Relaxed structures from a DFT study of Al substituting for Ru at the Σ5 (310)[001] symmetric tilt grain boundary in CsCl-type RuAl

They can include metastable forms and reference structures, such as a clean host or a free molecule. Learned potentials proposed many of the starting structures, and made any amorphous part.

A bicrystal and its third vector (Al79Ru77), relaxed in r2SCAN:
156
Lattice="8.9491 0 0 0 9.4332 -0.0062 0.0001 -0.0164 25.0511" pbc="T T T"
Ru 1.493 8.683 0.611
Ru 4.476 8.68 0.612
Ru 7.458 8.683 0.611
Al 0.001 4.094 0.862
Al 2.982 4.096 0.859
Al 5.969 4.096 0.859
Ru 1.491 5.923 1.697
Ru 4.476 5.922 1.689
Ru 7.46 5.923 1.697
Al 0.001 0.983 1.965
Al 2.983 0.979 1.963
Al 5.968 0.979 1.963
Ru 1.493 2.96 2.543
Ru 4.476 2.958 2.534
Ru 7.458 2.96 2.542
Al 0.001 7.755 2.629
Al 2.985 7.752 2.631
Al 5.966 7.752 2.631
Al 0.001 4.801 3.627
Al 2.986 4.803 3.624
Al 5.965 4.802 3.624
Ru 1.493 0.102 3.69
Ru 4.476 0.103 3.688
Ru 7.459 0.102 3.69
Al 0.001 2.031 4.543
Al 2.987 2.031 4.54
Al 5.965 2.031 4.54
Ru 1.491 6.714 4.481
Ru 4.476 6.714 4.482
Ru 7.46 6.714 4.481
Ru 1.493 3.87 5.495
Ru 4.476 3.873 5.493
Ru 7.458 3.87 5.495
Al 0.001 8.55 5.553
Al 2.985 8.55 5.551
Al 5.966 8.55 5.551
Ru 1.496 1.042 6.433
Ru 4.476 1.044 6.44
Ru 7.456 1.042 6.433
Al 0.001 5.798 6.367
Al 2.98 5.8 6.365
Al 5.972 5.8 6.365
Al 0.001 2.885 7.399
Al 2.987 2.889 7.396
Al 5.964 2.889 7.396
Ru 1.494 7.622 7.415
Ru 4.476 7.625 7.413
Ru 7.458 7.622 7.415
Ru 1.486 4.827 8.242
Ru 4.476 4.83 8.224
Ru 7.466 4.827 8.242
Al 0.001 0.112 8.297
Al 2.992 0.119 8.309
Al 5.96 0.119 8.309
Al 0.001 6.604 9.316
Al 2.988 6.607 9.297
Al 5.963 6.607 9.297
Ru 1.498 1.988 9.361
Ru 4.476 2.014 9.423
Ru 7.453 1.988 9.361
Al 0.001 3.943 10.03
Al 2.981 3.968 9.991
Al 5.971 3.968 9.991
Ru 1.501 8.47 10.181
Ru 4.476 8.472 10.191
Ru 7.451 8.47 10.181
Al 0.001 0.764 10.968
Al 2.986 0.799 11.029
Al 5.965 0.799 11.029
Ru 4.476 5.584 11.348
Ru 1.505 5.61 11.357
Ru 7.447 5.61 11.357
Al 0.001 7.674 11.981
Al 2.976 7.661 11.973
Al 5.976 7.661 11.973
Ru 3.176 2.931 12.179
Ru 5.776 2.931 12.179
Al 0.002 2.723 12.504
Ru 1.507 0.565 13.086
Ru 7.445 0.565 13.086
Ru 4.476 0.738 13.154
Al 0.001 5.341 13.393
Al 3.01 5.336 13.394
Al 5.942 5.336 13.394
Ru 1.533 3.531 14.213
Ru 7.419 3.531 14.213
Ru 4.476 3.483 14.301
Al 0.001 8.42 14.495
Al 2.995 8.417 14.5
Al 5.957 8.417 14.5
Al 2.955 1.637 15.124
Al 5.997 1.637 15.123
Al 0.001 1.673 15.129
Ru 4.476 6.445 15.107
Ru 1.496 6.455 15.083
Ru 7.455 6.455 15.083
Al 0.001 4.586 16.13
Al 2.968 4.603 16.162
Al 5.984 4.603 16.162
Ru 1.489 9.309 16.218
Ru 4.476 9.315 16.224
Ru 7.463 9.309 16.218
Ru 1.495 2.681 17.014
Ru 4.476 2.68 17.005
Ru 7.456 2.681 17.014
Al 0.001 7.371 17.069
Al 2.978 7.378 17.081
Al 5.973 7.378 17.081
Ru 1.488 5.525 18.026
Ru 4.476 5.527 18.03
Ru 7.464 5.525 18.026
Al 2.98 0.848 18.087
Al 5.971 0.848 18.087
Al 0.001 0.855 18.079
Al 0.001 3.602 18.899
Al 2.983 3.601 18.9
Al 5.969 3.601 18.9
Ru 1.488 8.359 18.965
Ru 4.476 8.357 18.962
Ru 7.464 8.359 18.965
Ru 1.489 1.773 19.948
Ru 4.476 1.776 19.946
Ru 7.462 1.773 19.948
Al 0.001 6.508 19.929
Al 2.982 6.51 19.926
Al 5.969 6.51 19.926
Ru 1.494 4.574 20.775
Ru 4.476 4.571 20.774
Ru 7.458 4.574 20.775
Al 0.001 9.276 20.84
Al 2.982 9.278 20.833
Al 5.969 9.278 20.833
Al 0.001 2.793 21.836
Al 2.982 2.791 21.835
Al 5.97 2.791 21.835
Ru 1.495 7.409 21.895
Ru 4.476 7.412 21.888
Ru 7.457 7.409 21.895
Al 0.001 5.448 22.548
Al 2.986 5.448 22.548
Al 5.966 5.448 22.548
Ru 1.493 0.917 22.717
Ru 4.476 0.917 22.714
Ru 7.458 0.917 22.717
Al 0.001 8.596 23.546
Al 2.986 8.597 23.544
Al 5.965 8.597 23.544
Ru 1.492 3.781 23.884
Ru 4.476 3.778 23.885
Ru 7.46 3.781 23.884
Al 0.001 1.746 24.492
Al 2.984 1.747 24.492
Al 5.967 1.747 24.492
Ru 0.001 6.502 24.748
Ru 2.975 6.504 24.745
Ru 5.977 6.504 24.745
